Relaxed structures from a DFT study of gaseous CCl2I; name: dichloroiodomethyl radical

They can include metastable forms and fragments. An ion may have rearranged or come apart. Learned potentials proposed many of the starting structures.

The neutral form of CCl2I (1 C, 2 Cl and 1 I atoms, doublet), relaxed in ωB97X-D3(BJ):
4
pbc="F F F"
C -0.127 -0.135 -0.087
Cl -0.441 0.841 -1.44
Cl -1.249 -0.076 1.186
I 1.817 -0.63 0.34

The cation of CCl2I (1 C, 2 Cl and 1 I atoms, charge +1, singlet), relaxed in ωB97X-D3(BJ):
4
pbc="F F F"
C -0.075 0.027 -0.018
Cl -0.394 0.701 -1.484
Cl -1.295 -0.1 1.077
I 1.764 -0.628 0.425

The anion of CCl2I (1 C, 2 Cl and 1 I atoms, charge -1, singlet), relaxed in ωB97X-D3(BJ):
4
pbc="F F F"
C -0.292 -0.522 -0.212
Cl -0.454 0.848 -1.435
Cl -1.148 0.129 1.287
I 1.895 -0.456 0.36
